Relaxed crystal structures

Cu2Te (I4132), no spin, relaxed in r2SCAN+rVV10:
{"group": "I4_132", "cell": {"a": 9.573}, "sites": [["Cu", "24f", 0.3387, 0, 0.25], ["Cu", "8a", 0.125, 0.125, 0.125], ["Te", "16e", 0.2717, 0.2717, 0.2717]]}

AgAuTe (I4122), relaxed in r2SCAN+rVV10:
{"group": "I4_122", "cell": {"a": 10.415, "c": 10.769}, "sites": [["Au", "8c", 0, 0, 0.1973], ["Ag", "8f", 0.6361, 0.25, 0.125], ["Ag", "8f", 0.0859, 0.25, 0.125], ["Au", "8e", 0.1446, 0.8554, 0], ["Te", "16g", 0.252, 0.0218, 0.1596]]}

Ag6Au2Te3S (R32), relaxed in r2SCAN+rVV10:
{"group": "R32", "cell": {"a": 14.39, "c": 8.922}, "sites": [["Au", "3a", 0, 0, 0], ["Au", "9d", 0.2632, 0, 0], ["S", "6c", 0, 0, 0.2622], ["Te", "18f", 0.3591, 0.199, 0.9005], ["Ag", "18f", 0.8376, 0.0445, 0.1502], ["Ag", "18f", 0.1722, 0.4665, 0.361]]}

Ag5Au3Te4 (I41), relaxed in r2SCAN+rVV10:
{"group": "I4_1", "cell": {"a": 10.411, "c": 10.44}, "sites": [["Au", "4a", 0, 0, 0.2], ["Ag", "4a", 0, 0, 0.7633], ["Ag", "8b", 0.6416, 0.2378, 0.121], ["Ag", "8b", 0.1014, 0.2606, 0.1199], ["Au", "8b", 0.1343, 0.867, -0.0157], ["Te", "8b", 0.2505, 0.025, 0.1506], ["Te", "8b", 0.0195, 0.2778, 0.8454]]}

Ag11Au5Te8 (C2), relaxed in r2SCAN+rVV10:
{"group": "C2", "cell": {"a": 14.559, "b": 10.48, "c": 10.363, "beta": 134.84}, "sites": [["Au", "2a", 0, 0.203, 0], ["Ag", "2b", 0, 0.47, 0.5], ["Ag", "2a", 0, 0.759, 0], ["Ag", "2b", 0, 0.0074, 0.5], ["Ag", "4c", 0.6427, 0.1152, 0.3999], ["Ag", "4c", 0.7563, 0.367, 0.6155], ["Ag", "4c", 0.0969, 0.1141, 0.8407], ["Ag", "4c", 0.7431, 0.3671, 0.1374], ["Au", "4c", 0.1321, 0.9804, 0.2631], ["Au", "4c", 0.1279, 0.2405, 0.5036], ["Te", "4c", 0.256, 0.1435, 0.2325], ["Te", "4c", 0.9755, 0.3936, 0.2164], ["Te", "4c", 0.0211, 0.8387, 0.7444], ["Te", "4c", 0.7263, 0.0934, 0.2052]]}

Ag13Au3Te6S2 (R32), no spin, relaxed in r2SCAN+rVV10:
{"group": "R32", "cell": {"a": 14.333, "c": 8.97}, "sites": [["Ag", "3a", 0, 0, 0], ["Au", "9d", 0.2576, 0, 0], ["S", "6c", 0, 0, 0.2668], ["Te", "18f", 0.3566, 0.1993, 0.9013], ["Ag", "18f", 0.8416, 0.0446, 0.1527], ["Ag", "18f", 0.1702, 0.4642, 0.3547]]}

Ag9Cu3Au4Te6S2 (R3), no spin, relaxed in r2SCAN+rVV10:
{"group": "R3", "cell": {"a": 14.369, "c": 8.602}, "sites": [["Au", "3a", 0, 0, 0], ["Au", "9b", 0.2594, -0.0176, 0.0471], ["S", "3a", 0, 0, 0.2719], ["S", "3a", 0, 0, 0.7246], ["Te", "9b", 0.3428, 0.1824, 0.9567], ["Te", "9b", 0.2061, 0.383, 0.189], ["Ag", "9b", 0.8152, 0.0316, 0.2199], ["Ag", "9b", 0.0545, 0.8355, 0.911], ["Cu", "9b", 0.2074, 0.4946, 0.4551], ["Ag", "9b", 0.4751, 0.1778, 0.6792]]}

MgPdTe (P-43m), relaxed in r2SCAN+rVV10:
{"group": "P-43m", "cell": {"a": 6.276}, "sites": [["Mg", "4e", 0.2552, 0.2552, 0.2552], ["Pd", "1a", 0, 0, 0], ["Pd", "3d", 0.5, 0, 0], ["Te", "4e", 0.7306, 0.7306, 0.7306]]}

LiAgTe (I-4c2), no spin, relaxed in r2SCAN+rVV10:
{"group": "I-4c2", "cell": {"a": 9.264, "c": 12.29}, "sites": [["Li", "16i", 0.9686, 0.2954, 0.1101], ["Ag", "4a", 0, 0, 0.25], ["Ag", "4b", 0, 0, 0], ["Ag", "8e", 0.2173, 0.2173, 0.25], ["Te", "16i", 0.2363, 0.4718, 0.118]]}

Ag12PdAu3Te6Cl2 (R32), relaxed in r2SCAN+rVV10:
{"group": "R32", "cell": {"a": 14.44, "c": 8.905}, "sites": [["Pd", "3a", 0, 0, 0], ["Au", "9d", 0.2391, 0, 0], ["Cl", "6c", 0, 0, 0.2769], ["Te", "18f", 0.3567, 0.2003, 0.9032], ["Ag", "18f", 0.8416, 0.0419, 0.1513], ["Ag", "18f", 0.1528, 0.4508, 0.3521]]}

Ag12Au3Te6SBr (R3), relaxed in r2SCAN+rVV10:
{"group": "R3", "cell": {"a": 14.304, "c": 9.058}, "sites": [["Au", "9b", 0.2502, -0.0036, 0], ["S", "3a", 0, 0, 0.247], ["Br", "3a", 0, 0, 0.7593], ["Te", "9b", 0.3491, 0.1974, 0.9042], ["Te", "9b", 0.2023, 0.3636, 0.101], ["Ag", "9b", 0.8537, 0.0377, 0.1416], ["Ag", "9b", 0.0551, 0.8343, 0.8486], ["Ag", "9b", 0.153, 0.4507, 0.355], ["Ag", "9b", 0.4629, 0.1711, 0.6438]]}

Ag12CuAu3Te6S2 (R32), relaxed in r2SCAN+rVV10:
{"group": "R32", "cell": {"a": 14.373, "c": 8.885}, "sites": [["Cu", "3a", 0, 0, 0], ["Au", "9d", 0.2596, 0, 0], ["S", "6c", 0, 0, 0.2433], ["Te", "18f", 0.3577, 0.2004, 0.9043], ["Ag", "18f", 0.846, 0.0435, 0.1498], ["Ag", "18f", 0.1686, 0.4618, 0.3551]]}

Ag6Au2Te3S (C2), relaxed in r2SCAN+rVV10:
{"group": "C2", "cell": {"a": 14.401, "b": 10.187, "c": 10.213, "beta": 134.84}, "sites": [["Ag", "2a", 0, 0.21, 0], ["Ag", "2b", 0, 0.4803, 0.5], ["Ag", "2a", 0, 0.7444, 0], ["Ag", "2b", 0, -0.0038, 0.5], ["Ag", "4c", 0.642, 0.0973, 0.3936], ["Ag", "4c", 0.7526, 0.3396, 0.6221], ["Ag", "4c", 0.1223, 0.0997, 0.8865], ["Ag", "4c", 0.7461, 0.3586, 0.1401], ["Au", "4c", 0.1252, -0.0237, 0.2559], ["Au", "4c", 0.1223, 0.2281, 0.4994], ["S", "4c", 0.2596, 0.1097, 0.2535], ["Te", "4c", 0.9713, 0.3736, 0.2001], ["Te", "4c", 0.0216, 0.8239, 0.7423], ["Te", "4c", 0.7276, 0.0784, 0.2029]]}

Ag6Au2Te3S (Imm2), relaxed in r2SCAN+rVV10:
{"group": "Imm2", "cell": {"a": 9.533, "b": 9.853, "c": 11.707}, "sites": [["Au", "2a", 0, 0, 0.2473], ["Au", "2b", 0, 0.5, 0.718], ["Au", "2a", 0, 0, 0.5107], ["Au", "2b", 0, 0.5, 0.4672], ["S", "4d", 0, 0.238, 0.2479], ["Te", "4d", 0, 0.2478, 0.7993], ["Te", "4c", 0.2772, 0, 0.5349], ["Te", "4c", 0.2256, 0, 0.983], ["Ag", "4d", 0, 0.2776, 0.0333], ["Ag", "4c", 0.157, 0, 0.7454], ["Ag", "8e", 0.3409, 0.2621, 0.937], ["Ag", "8e", 0.2558, 0.1711, 0.1834]]}

Ag6Au2Te3S (C2), relaxed in r2SCAN+rVV10:
{"group": "C2", "cell": {"a": 10.236, "b": 14.358, "c": 8.854, "beta": 125.22}, "sites": [["Au", "2a", 0, 0.125, 0], ["Au", "2a", 0, 0.8872, 0], ["Au", "4c", 0.6249, 0.7579, 0.7585], ["Te", "4c", 0.2991, 0.1251, 0.2939], ["Te", "4c", 0.0033, 0.8835, 0.3002], ["Te", "4c", 0.7743, 0.6083, 0.7557], ["S", "4c", 0.4849, 0.8897, 0.7552], ["Ag", "4c", 0.257, -0.0051, 0.0177], ["Ag", "4c", 0.7353, 0.7551, 0.4964], ["Ag", "4c", 0.5696, 0.2056, 0.889], ["Ag", "4c", 0.6758, 0.8158, 0.1205], ["Ag", "4c", 0.3223, 0.9321, 0.3891], ["Ag", "4c", 0.9452, 0.0797, 0.6397]]}
